Relaxed structures from a DFT study of these cases:
- a C vacancy near the interface of SiO2 on the polar faces of 4H-SiC
- a C vacancy with 4 N in place of 4 Si beside it near the interface of SiO2 on the polar faces of 4H-SiC

They can include metastable forms and reference structures, such as a clean host or a free molecule. Learned potentials proposed many of the starting structures, and made any amorphous part.

A periodic cell (C90H8N4O63Si116, charge -4), relaxed in r2SCAN:
281
Lattice="11.0972 0 0 -0.4268 11.089 0 -0.8096 0.6209 25.9901" pbc="T T T"
C 4.043 4.672 0.498
C 4.926 1.668 0.639
C 3.152 7.672 0.624
C 7.943 1.085 0.747
C 0.955 5.339 0.732
C 6.141 6.903 0.699
C 8.26 9.072 0.702
C 10.835 0.154 0.765
C 1.869 2.423 0.753
C 9.992 3.094 0.778
C 7.012 3.934 0.778
C 9.166 6.109 0.813
C 0.168 8.334 0.805
C 5.289 9.858 0.786
C 2.302 10.609 0.76
Si 3.611 2.934 1.237
Si 2.74 5.897 1.182
Si 5.716 5.171 1.311
Si 7.018 10.362 1.298
Si 1.442 0.709 1.399
Si 6.579 2.219 1.368
Si 0.584 3.612 1.395
Si 8.717 4.359 1.398
Si -0.242 6.628 1.445
Si 7.837 7.365 1.365
Si 4.861 8.128 1.35
Si 1.88 8.866 1.357
Si 9.966 9.545 1.397
Si 4.021 11.086 1.379
Si 9.618 1.407 1.512
C 3.598 2.943 3.149
C 2.733 5.894 3.116
C 6.575 2.195 3.239
C 5.707 5.156 3.195
C 7.858 7.362 3.236
C 4.86 8.121 3.219
C 1.893 8.856 3.234
C 7.02 10.351 3.201
C 4.021 11.085 3.246
C 1.453 0.712 3.269
C 9.582 1.429 3.336
C 0.591 3.646 3.257
C 8.715 4.396 3.259
C -0.239 6.618 3.286
C 9.985 9.568 3.268
Si 2.311 4.176 3.817
Si 4.43 6.391 3.837
Si 6.161 0.471 3.884
Si 3.17 1.228 3.879
Si 0.187 1.932 3.948
Si 8.281 2.671 3.916
Si 5.283 3.428 3.855
Si 10.425 4.888 3.901
Si 7.42 5.635 3.869
Si 1.479 7.124 3.866
Si 9.565 7.849 3.907
Si 6.571 8.614 3.863
Si 3.595 9.357 3.895
Si 0.607 10.071 3.907
Si 8.708 10.796 3.928
C 5.275 3.418 5.739
C 2.307 4.184 5.692
C 7.424 5.631 5.742
C 4.435 6.395 5.729
C 1.476 7.139 5.747
C 6.575 8.603 5.749
C 6.174 0.457 5.757
C 3.178 1.234 5.771
C 0.178 1.927 5.819
C 8.281 2.667 5.781
C 10.417 4.897 5.762
C 9.567 7.851 5.777
C 3.604 9.364 5.78
C 0.613 10.074 5.788
C 8.711 10.79 5.799
Si 1.489 0.71 6.442
Si 6.561 2.177 6.412
Si 3.567 2.966 6.395
Si 0.615 3.675 6.386
Si 8.707 4.39 6.391
Si 5.705 5.143 6.364
Si 2.735 5.894 6.38
Si -0.23 6.623 6.386
Si 7.846 7.361 6.389
Si 4.875 8.119 6.423
Si 1.913 8.862 6.431
Si 10.001 9.574 6.434
Si 4.054 11.103 6.434
Si 9.543 1.421 6.466
Si 7.009 10.311 6.456
N 3.429 3.089 8.125
C 0.612 3.67 8.239
C 8.703 4.354 8.25
C 5.685 5.111 8.223
C -0.219 6.628 8.248
C 7.849 7.337 8.25
C 1.544 0.721 8.324
C 9.533 1.39 8.329
C 6.487 2.113 8.261
C 2.732 5.896 8.251
C 4.89 8.113 8.306
C 1.959 8.89 8.318
C 10.028 9.572 8.304
C 7.035 10.262 8.326
C 4.183 11.196 8.308
Si 6.94 3.851 8.847
Si 3.978 4.599 8.848
Si 9.149 6.124 8.838
Si -0.211 0.231 8.942
Si 1.95 2.483 8.881
Si 10.024 3.1 8.863
Si 1.04 5.376 8.903
Si 6.132 6.833 8.906
Si 3.199 7.594 8.936
Si 0.225 8.357 8.919
Si 8.297 9.059 8.933
C 5.583 1.103 9.005
Si 5.319 9.905 9.031
Si 2.491 10.643 8.998
Si 7.637 0.904 9.101
N 7.057 4.07 10.548
C 10.078 3.11 10.711
C 3.94 4.406 10.738
C 9.173 6.127 10.679
C 2.111 2.557 10.771
C 1.051 5.357 10.804
C 6.122 6.769 10.79
C 3.188 7.514 10.831
C 0.2 8.316 10.795
C 8.248 9.056 10.814
C -0.55 11.311 10.82
C 2.558 10.496 10.93
N 3.528 2.992 11.022
C 5.134 9.811 10.977
C 7.883 0.982 11.053
Si 8.714 4.353 11.067
Si 5.738 4.947 11.332
Si 1.675 0.755 11.426
Si 0.663 3.627 11.448
Si 2.78 5.763 11.446
Si -0.245 6.569 11.386
Si 7.856 7.282 11.387
Si 1.925 8.775 11.434
Si 10.012 9.569 11.396
Si 9.654 1.447 11.496
Si 4.881 8.01 11.49
Si 6.906 10.335 11.54
N 3.925 10.525 11.655
C 6.76 1.35 12.009
C 8.747 4.295 12.788
C 5.829 4.964 13.211
C 4.005 10.85 13.168
C 1.532 0.652 13.274
C 6.74 2.104 13.309
C -0.266 6.504 13.284
C 7.907 7.212 13.288
C 1.883 8.731 13.303
C 10.026 9.528 13.261
C 0.604 3.595 13.402
C 2.794 5.775 13.359
C 4.933 7.963 13.425
C 7.063 10.165 13.392
C 9.648 1.421 13.473
Si 6.15 0.352 13.71
Si 10.226 4.758 13.805
Si 7.642 5.372 13.764
Si 9.608 7.773 13.825
Si 3.243 1.099 13.944
Si 8.407 2.849 13.876
C 3.617 2.855 13.932
Si 5.361 3.283 13.94
Si 4.566 6.188 13.872
Si 1.446 7.001 13.891
Si 0.633 10.002 13.857
Si 8.742 10.741 13.94
Si 0.296 1.846 13.992
Si 6.674 8.45 13.987
Si 3.569 9.142 14.005
Si 2.31 4.09 14.09
C 8.777 4.404 15.11
H 1.287 7.095 15.342
O 5.503 11.444 15.418
O 4.807 6.043 15.515
O 9.565 7.902 15.468
O 0.586 10.117 15.522
O 3.067 0.619 15.556
O 5.827 3.575 15.569
O 7.013 8.476 15.643
O 3.346 8.836 15.648
O 8.749 10.482 15.589
O 0.565 1.617 15.67
O 1.833 4.524 15.677
Si 8.515 8.961 16.111
Si 1.594 0.408 16.171
H 8.771 4.456 16.195
Si 5.245 4.785 16.442
Si 6.162 0.678 16.955
H 10.445 1.671 17.042
Si 2.428 5.042 17.064
Si 3.108 8.154 17.09
O 7.436 1.661 17.209
O 2.517 6.652 17.161
O 3.899 4.378 17.277
O 6.238 5.262 17.645
O 4.879 1.425 17.659
O 8.816 8.913 17.69
O 4.557 8.103 17.805
O 6.024 10.364 17.764
O 1.256 11.418 17.799
O 10.015 1.507 17.899
O 2.108 9.003 18.066
Si 8.568 2.069 18.277
O 1.575 4.531 18.362
O 8.644 3.695 18.463
Si 5.602 9.032 18.575
O 8.941 6.406 18.651
Si 8.421 7.928 18.891
Si 1.511 10.249 18.899
O 6.816 8.051 19.012
Si 4.581 2.153 19.066
Si 5.859 4.989 19.213
O 3.023 2.525 19.309
O 5.499 3.425 19.381
Si 8.664 4.999 19.418
O 0.097 9.967 19.638
O 8.149 1.384 19.699
Si 1.921 3.639 19.661
H 4.795 5.852 19.725
O 4.927 9.512 19.962
O 7.207 5.19 20.104
O 2.544 10.594 20.134
O 5.018 1.097 20.208
O 0.557 2.932 20.193
O 9.102 8.483 20.245
O 9.779 4.78 20.569
Si 4.098 10.715 20.617
Si -0.995 9.632 20.773
O 2.441 4.583 20.915
Si 8.649 1.107 21.201
Si -0.524 3.539 21.246
O 9.215 10.908 21.241
O 9.525 2.396 21.672
O 1.044 6.659 21.753
O -0.22 9.008 22.058
O 7.334 0.91 22.153
Si 1.629 5.199 22.18
O 4.519 10.656 22.187
O 0.366 4.184 22.465
Si 0.204 7.624 22.753
Si 5.605 11.53 23.033
O 9.962 6.804 23.196
O 2.491 5.462 23.523
O 5.188 1.583 23.776
O 1.163 7.921 24.025
O 8.811 4.495 24.092
O 4.158 3.735 24.232
O 9.727 2.072 24.314
O 5.037 6.05 24.29
O 3.925 8.253 24.269
O 6.656 8.292 24.278
O 2.339 10.157 24.322
O 8.693 10.422 24.33
O 6.151 10.693 24.288
O -0.018 11.307 24.33
O 2.619 1.627 24.36
Si 9.572 5.906 24.481
Si 3.665 5.196 24.624
Si 4.083 2.233 24.751
Si 5.298 7.562 24.833
Si 2.426 8.608 24.778
Si 7.3 9.716 24.849
Si 1.48 11.373 24.917
Si 9.613 11.674 24.902
Si 8.767 3.163 25.058
O 7.408 2.192 25.323
O -0.11 5.706 25.284
O 8.53 6.804 25.346
H 0.971 3.051 25.649
H 6.233 4.537 25.674
H -0.664 8.914 25.7
H 4.45 10.495 25.684

A periodic cell (C90H8N4O63Si116, charge -3, net moment 1 μB), relaxed in r2SCAN:
281
Lattice="11.0972 0 0 -0.4268 11.089 0 -0.8096 0.6209 25.9901" pbc="T T T"
C 4.047 4.664 0.503
C 4.929 1.661 0.646
C 3.156 7.665 0.628
C 0.959 5.332 0.735
C 6.145 6.894 0.706
C 8.264 9.064 0.707
C 10.839 0.147 0.77
C 7.948 1.078 0.753
C 1.875 2.417 0.759
C 9.994 3.088 0.784
C 7.015 3.926 0.787
C 9.17 6.102 0.82
C 0.171 8.327 0.81
C 5.293 9.849 0.793
C 2.306 10.602 0.766
Si 3.617 2.928 1.238
Si 2.745 5.89 1.181
Si 5.717 5.163 1.314
Si 7.022 10.354 1.297
Si 1.444 0.703 1.399
Si 6.581 2.211 1.37
Si 0.588 3.605 1.394
Si 8.72 4.351 1.4
Si -0.238 6.621 1.445
Si 7.839 7.358 1.366
Si 4.865 8.118 1.351
Si 1.884 8.858 1.355
Si 9.97 9.538 1.395
Si 4.025 11.079 1.379
Si 9.626 1.401 1.513
C 2.737 5.886 3.121
C 6.578 2.186 3.248
C 3.603 2.936 3.162
C 5.711 5.146 3.207
C 7.86 7.354 3.244
C 4.865 8.113 3.228
C 1.896 8.847 3.238
C 7.025 10.343 3.206
C 1.46 0.704 3.274
C 9.586 1.422 3.344
C 0.596 3.641 3.26
C 8.719 4.387 3.267
C -0.237 6.612 3.291
C 9.988 9.561 3.273
C 4.026 11.077 3.253
Si 2.314 4.172 3.816
Si 4.433 6.382 3.833
Si 6.167 0.462 3.88
Si 3.174 1.22 3.88
Si 0.195 1.928 3.936
Si 8.283 2.662 3.914
Si 5.291 3.417 3.862
Si 10.429 4.882 3.9
Si 7.424 5.627 3.871
Si 1.482 7.114 3.863
Si 9.569 7.841 3.906
Si 6.577 8.609 3.862
Si 3.597 9.348 3.888
Si 0.611 10.064 3.905
Si 8.71 10.788 3.926
C 2.314 4.179 5.698
C 4.439 6.386 5.733
C 6.174 0.448 5.764
C 3.183 1.225 5.783
C 0.191 1.925 5.814
C 8.285 2.656 5.79
C 5.286 3.405 5.766
C 10.419 4.89 5.767
C 7.427 5.625 5.751
C 1.477 7.132 5.751
C 9.569 7.845 5.782
C 6.582 8.602 5.761
C 3.605 9.35 5.78
C 0.615 10.068 5.793
C 8.712 10.783 5.805
Si 1.49 0.703 6.438
Si 9.566 1.417 6.435
Si 6.572 2.16 6.411
Si 3.567 2.961 6.396
Si 0.619 3.673 6.382
Si 8.71 4.386 6.392
Si 5.71 5.138 6.368
Si 2.737 5.891 6.38
Si -0.229 6.618 6.386
Si 7.851 7.355 6.39
Si 4.878 8.107 6.41
Si 1.909 8.853 6.429
Si 10.004 9.566 6.434
Si 4.049 11.079 6.411
Si 7.007 10.311 6.459
N 3.412 3.105 8.131
C 0.613 3.673 8.242
C 5.68 5.104 8.23
C 1.543 0.726 8.324
C 9.576 1.399 8.304
C 6.496 2.057 8.318
C 8.695 4.346 8.255
C 2.731 5.901 8.257
C -0.223 6.625 8.251
C 7.845 7.345 8.255
C 4.887 8.101 8.301
C 1.952 8.888 8.319
C 10.02 9.572 8.308
C 4.172 11.168 8.31
C 7.018 10.306 8.361
C 5.272 1.336 8.736
Si 9.146 6.128 8.846
Si -0.191 0.218 8.947
Si 1.94 2.489 8.884
Si 10.035 3.119 8.868
Si 6.936 3.853 8.863
Si 3.968 4.609 8.854
Si 1.038 5.382 8.909
Si 6.138 6.828 8.915
Si 3.19 7.594 8.944
Si 0.216 8.352 8.927
Si 8.29 9.065 8.959
Si 5.304 9.831 9.025
Si 2.465 10.63 9.001
Si 7.858 0.947 9.058
N 7.056 4.077 10.555
C 10.086 3.11 10.713
C 3.94 4.416 10.744
C 9.17 6.128 10.685
C 2.111 2.557 10.777
C 1.049 5.361 10.808
C 6.121 6.778 10.795
C 3.192 7.518 10.836
C 0.197 8.315 10.8
C 8.24 9.064 10.828
C -0.545 11.308 10.82
C 2.557 10.494 10.929
C 7.907 0.991 10.992
N 3.528 2.998 11.034
C 5.129 9.828 10.968
Si 8.717 4.354 11.075
Si 5.746 4.958 11.343
Si 1.673 0.746 11.432
Si -0.25 6.571 11.398
Si 7.857 7.291 11.4
Si 1.921 8.774 11.443
Si 10.006 9.566 11.407
Si 9.661 1.445 11.502
Si 0.663 3.635 11.456
Si 2.772 5.772 11.454
Si 4.885 8.021 11.501
Si 6.883 10.387 11.562
N 3.931 10.578 11.632
C 6.754 1.322 11.972
C 8.742 4.284 12.792
C 5.829 4.974 13.21
C 4.013 10.853 13.169
C 1.532 0.65 13.272
C 6.727 2.081 13.318
C -0.268 6.497 13.291
C 7.91 7.208 13.295
C 1.885 8.73 13.306
C 10.03 9.525 13.267
C 0.604 3.59 13.399
C 2.797 5.778 13.358
C 4.936 7.969 13.428
C 7.072 10.164 13.401
C 9.647 1.414 13.468
Si 6.165 0.349 13.746
Si 10.219 4.747 13.813
Si 7.641 5.367 13.77
Si 9.61 7.771 13.837
Si 3.245 1.098 13.937
Si 8.39 2.829 13.871
C 3.617 2.858 13.875
Si 5.371 3.283 13.921
Si 4.57 6.194 13.881
Si 1.445 7 13.898
Si 0.636 10.001 13.863
Si 0.296 1.841 13.995
Si 6.681 8.451 13.997
Si 3.572 9.146 14.014
Si 8.747 10.734 13.95
Si 2.309 4.092 14.088
C 8.765 4.383 15.113
H 1.289 7.091 15.348
O 5.489 11.416 15.438
O 4.813 6.043 15.516
O 9.568 7.901 15.475
O 0.599 10.122 15.523
O 3.066 0.646 15.551
O 5.806 3.568 15.553
O 7.017 8.475 15.647
O 3.347 8.839 15.65
O 8.758 10.479 15.596
O 0.564 1.617 15.665
O 1.842 4.517 15.671
Si 8.518 8.959 16.126
Si 1.599 0.415 16.178
H 8.758 4.433 16.198
Si 5.244 4.779 16.443
Si 6.162 0.663 16.974
H 10.437 1.667 17.053
Si 2.428 5.04 17.067
O 2.518 6.651 17.148
Si 3.111 8.154 17.096
O 7.432 1.655 17.21
O 3.897 4.373 17.271
O 6.243 5.247 17.64
O 4.875 1.407 17.67
O 8.815 8.907 17.701
O 4.562 8.098 17.802
O 6.036 10.352 17.779
O 1.262 11.418 17.801
O 10.008 1.486 17.905
O 2.11 9.004 18.065
Si 8.564 2.06 18.284
O 1.575 4.526 18.359
O 8.649 3.687 18.458
Si 5.605 9.021 18.588
O 8.944 6.397 18.651
Si 8.423 7.917 18.902
Si 1.511 10.247 18.904
O 6.818 8.038 19.022
Si 4.58 2.143 19.076
Si 5.863 4.978 19.212
O 3.023 2.522 19.308
O 5.502 3.415 19.375
Si 8.669 4.99 19.419
O 0.094 9.964 19.635
O 8.142 1.38 19.705
Si 1.921 3.635 19.663
H 4.797 5.843 19.714
O 4.92 9.5 19.969
O 7.209 5.179 20.101
O 2.542 10.589 20.139
O 5.016 1.09 20.219
O 0.557 2.927 20.191
O 9.108 8.471 20.252
O 9.78 4.771 20.572
Si 4.096 10.706 20.626
Si -0.992 9.626 20.776
O 2.441 4.579 20.914
Si 8.649 1.099 21.205
Si -0.523 3.531 21.249
O 9.213 10.899 21.241
O 9.528 2.387 21.676
O 1.047 6.653 21.759
O -0.213 9.006 22.06
O 7.337 0.9 22.162
Si 1.63 5.192 22.182
O 4.52 10.644 22.195
O 0.368 4.177 22.467
Si 0.208 7.621 22.755
Si 5.607 11.518 23.038
O 9.965 6.804 23.203
O 2.493 5.451 23.527
O 5.191 1.57 23.786
O 1.166 7.917 24.031
O 8.813 4.491 24.098
O 4.168 3.727 24.239
O 9.73 2.066 24.32
O 5.041 6.041 24.298
O 3.931 8.247 24.276
O 6.663 8.281 24.286
O 2.348 10.153 24.329
O 8.697 10.413 24.335
O 6.153 10.683 24.297
O -0.015 11.298 24.337
O 2.619 1.625 24.368
Si 9.576 5.902 24.483
Si 3.669 5.187 24.623
Si 4.086 2.225 24.753
Si 5.302 7.553 24.836
Si 2.43 8.602 24.778
Si 7.305 9.707 24.85
Si 1.485 11.367 24.919
Si 9.615 11.667 24.903
Si 8.768 3.158 25.059
O 7.41 2.186 25.332
O -0.107 5.696 25.289
O 8.537 6.798 25.355
H 0.981 3.045 25.655
H 6.233 4.529 25.683
H -0.661 8.907 25.705
H 4.453 10.486 25.69

A periodic cell (C90H8N4O63Si116, charge -3, net moment 1 μB), relaxed in r2SCAN:
281
Lattice="11.0972 0 0 -0.4268 11.089 0 -0.8096 0.6209 25.9901" pbc="T T T"
C 4.045 4.654 0.493
C 4.925 1.649 0.631
C 3.156 7.655 0.619
C 7.945 1.065 0.739
C 1.87 2.403 0.742
C 0.955 5.32 0.722
C 6.145 6.882 0.695
C 8.263 9.05 0.7
C 10.832 0.131 0.756
C 9.989 3.074 0.769
C 7.013 3.912 0.774
C 9.165 6.087 0.814
C 0.168 8.313 0.804
C 5.294 9.835 0.778
C 2.303 10.587 0.752
Si 3.612 2.915 1.224
Si 2.741 5.879 1.167
Si 5.717 5.15 1.302
Si 4.867 8.106 1.341
Si 1.881 8.845 1.345
Si 7.022 10.34 1.29
Si 1.436 0.688 1.381
Si 6.578 2.197 1.355
Si 0.582 3.59 1.378
Si 8.717 4.336 1.39
Si -0.242 6.607 1.439
Si 7.837 7.346 1.361
Si 9.966 9.524 1.389
Si 4.024 11.062 1.359
Si 9.622 1.386 1.503
C 3.597 2.917 3.142
C 2.733 5.875 3.101
C 6.577 2.169 3.232
C 0.586 3.625 3.241
C 5.711 5.133 3.193
C 7.859 7.34 3.239
C 4.866 8.097 3.217
C 1.895 8.83 3.228
C 7.021 10.326 3.202
C 4.028 11.054 3.231
C 1.448 0.683 3.252
C 9.581 1.406 3.336
C 8.716 4.37 3.258
C -0.241 6.594 3.285
C 9.984 9.543 3.268
Si 3.166 1.187 3.837
Si 5.291 3.401 3.834
Si 2.302 4.16 3.782
Si 4.429 6.368 3.817
Si 6.166 0.447 3.87
Si 0.191 1.913 3.925
Si 8.279 2.645 3.909
Si 10.424 4.863 3.896
Si 7.426 5.612 3.859
Si 1.479 7.097 3.852
Si 9.566 7.823 3.902
Si 6.575 8.594 3.856
Si 3.598 9.328 3.877
Si 0.607 10.044 3.891
Si 8.707 10.774 3.919
C 3.171 1.171 5.719
C 5.279 3.388 5.73
C 2.299 4.168 5.651
C 7.432 5.61 5.737
C 4.439 6.37 5.715
C 1.476 7.11 5.743
C 6.172 0.436 5.761
C 0.19 1.906 5.806
C 8.28 2.643 5.79
C 10.414 4.87 5.768
C 9.569 7.823 5.781
C 6.582 8.585 5.763
C 3.607 9.327 5.774
C 0.612 10.039 5.78
C 8.712 10.767 5.804
Si 3.537 2.904 6.281
Si 5.716 5.126 6.335
Si 1.486 0.671 6.42
Si 9.566 1.405 6.433
Si 6.561 2.157 6.405
Si 0.619 3.655 6.384
Si 8.704 4.372 6.402
Si 2.737 5.87 6.358
Si -0.228 6.595 6.389
Si 7.852 7.335 6.389
Si 4.877 8.086 6.407
Si 1.91 8.829 6.424
Si 10.004 9.544 6.426
Si 7.006 10.298 6.45
Si 4.043 11.06 6.39
N 3.343 2.99 7.963
C 0.61 3.656 8.245
C 5.669 5.1 8.188
C 2.748 5.856 8.247
C 1.532 0.677 8.294
C 9.572 1.392 8.309
C 6.482 2.06 8.328
C 8.674 4.338 8.272
C -0.21 6.602 8.261
C 7.846 7.326 8.262
C 4.888 8.085 8.31
C 1.96 8.853 8.32
C 10.019 9.548 8.304
C 4.166 11.152 8.296
C 7.018 10.297 8.366
Si 3.947 4.453 8.646
C 5.25 1.328 8.715
Si 1.921 2.435 8.911
Si 10.028 3.12 8.88
Si 6.887 3.871 8.904
Si 1.065 5.348 8.921
Si 9.155 6.112 8.855
Si 6.134 6.809 8.921
Si 0.224 8.332 8.925
Si 8.298 9.049 8.94
Si -0.621 11.285 8.946
Si 7.853 0.951 9.031
Si 3.197 7.555 8.951
Si 5.298 9.82 9.011
Si 2.454 10.616 8.99
N 4.105 3.916 10.187
N 7.061 4.175 10.593
C 1.822 2.373 10.702
C 10.028 3.124 10.73
C 9.203 6.148 10.704
C 1.092 5.344 10.83
C 6.181 6.862 10.823
C 0.218 8.318 10.808
C 8.268 9.066 10.825
C -0.605 11.252 10.822
C 3.2 7.553 10.86
C 2.557 10.516 10.925
C 7.842 0.977 11.014
C 5.15 9.853 10.971
Si 8.727 4.383 11.113
C 4.174 4.737 11.181
Si 1.612 0.744 11.403
Si 0.697 3.578 11.424
Si -0.209 6.569 11.411
Si 7.906 7.316 11.417
Si 1.937 8.808 11.449
Si 10.02 9.557 11.412
Si 9.658 1.44 11.495
Si 5.921 5.12 11.533
Si 4.893 8.053 11.517
Si 6.965 10.293 11.51
Si 2.753 5.86 11.586
N 3.982 10.707 11.607
C 6.923 1.789 11.863
C 8.748 4.33 12.841
C 4.036 10.911 13.174
C 1.528 0.677 13.261
C 6.706 2.08 13.31
C -0.242 6.526 13.316
C 7.947 7.265 13.318
C 1.895 8.776 13.321
C 10.042 9.553 13.279
C 0.63 3.61 13.393
C 5.942 5.074 13.38
C 7.057 10.239 13.377
C 9.655 1.443 13.468
C 2.8 5.87 13.478
C 4.95 8.018 13.456
C 3.648 2.927 13.795
Si 10.27 4.763 13.827
Si 6.16 0.37 13.877
Si 3.239 1.166 13.891
Si 8.428 2.865 13.907
Si 7.722 5.43 13.889
Si 9.64 7.809 13.859
Si 0.65 10.049 13.87
Si 8.767 10.774 13.948
Si 0.312 1.874 13.992
Si 5.389 3.359 13.951
Si 4.595 6.259 13.974
Si 1.441 7.069 13.973
Si 6.695 8.496 13.997
Si 3.575 9.19 14.028
Si 2.321 4.137 14.091
C 8.868 4.405 15.171
H 1.212 7.21 15.413
O 5.936 0.37 15.512
O 3.076 0.736 15.523
O 9.581 7.94 15.5
O 0.627 10.164 15.531
O 5.786 3.578 15.604
O 4.821 6.093 15.608
O 7.025 8.537 15.643
O 8.755 10.516 15.592
O 0.566 1.65 15.667
O 1.86 4.508 15.695
O 3.353 8.881 15.665
Si 8.528 8.999 16.136
Si 1.622 0.466 16.172
H 8.904 4.441 16.256
Si 5.248 4.801 16.5
Si 6.179 0.708 17.056
H 10.457 1.715 17.059
Si 2.429 5.058 17.088
Si 3.109 8.179 17.107
O 7.449 1.697 17.245
O 2.521 6.672 17.155
O 3.899 4.397 17.322
O 4.885 1.449 17.718
O 6.257 5.248 17.694
O 8.802 8.946 17.714
O 4.563 8.134 17.81
O 6.047 10.385 17.825
O 1.296 11.452 17.796
O 10.028 1.525 17.91
O 2.105 9.025 18.074
Si 8.592 2.097 18.314
O 1.565 4.55 18.374
O 8.669 3.721 18.498
Si 5.601 9.043 18.615
O 8.943 6.433 18.673
Si 8.421 7.953 18.918
Si 1.513 10.278 18.906
O 6.814 8.059 19.038
Si 4.572 2.175 19.13
O 3.011 2.542 19.333
Si 5.871 5.003 19.269
O 5.491 3.445 19.446
Si 8.68 5.028 19.453
O 0.091 10.004 19.63
O 8.161 1.395 19.718
Si 1.91 3.659 19.68
H 4.813 5.882 19.761
O 4.908 9.516 19.989
O 7.224 5.205 20.146
O 2.537 10.611 20.149
O 0.545 2.952 20.207
O 5.007 1.108 20.258
O 9.102 8.52 20.262
O 9.797 4.817 20.599
Si 4.086 10.72 20.653
Si -0.983 9.662 20.786
O 2.439 4.602 20.924
Si 8.656 1.124 21.227
Si -0.524 3.562 21.273
O 9.238 10.939 21.265
O 9.512 2.429 21.688
O 1.038 6.668 21.757
O -0.204 9.022 22.057
O 7.337 0.906 22.166
Si 1.631 5.216 22.193
O 4.518 10.645 22.215
O 0.375 4.194 22.489
Si 0.197 7.632 22.756
Si 5.611 11.523 23.049
O 9.952 6.815 23.197
O 2.498 5.485 23.529
O 5.196 1.581 23.783
O 1.152 7.919 24.034
O 8.817 4.481 24.081
O 4.134 3.72 24.218
O 9.728 2.052 24.308
O 5.051 6.026 24.291
O 3.926 8.224 24.265
O 6.657 8.277 24.271
O 2.352 10.141 24.316
O 8.696 10.396 24.322
O 6.157 10.683 24.3
O -0.018 11.282 24.325
O 2.615 1.608 24.351
Si 9.568 5.897 24.473
Si 3.669 5.186 24.62
Si 4.076 2.219 24.744
Si 5.303 7.541 24.827
Si 2.429 8.592 24.773
Si 7.305 9.695 24.845
Si 1.483 11.351 24.907
Si 9.612 11.652 24.893
Si 8.766 3.147 25.045
O 7.41 2.173 25.316
O -0.114 5.693 25.274
O 8.523 6.784 25.347
H 0.974 3.032 25.637
H 6.236 4.517 25.67
H -0.666 8.892 25.699
H 4.46 10.468 25.676
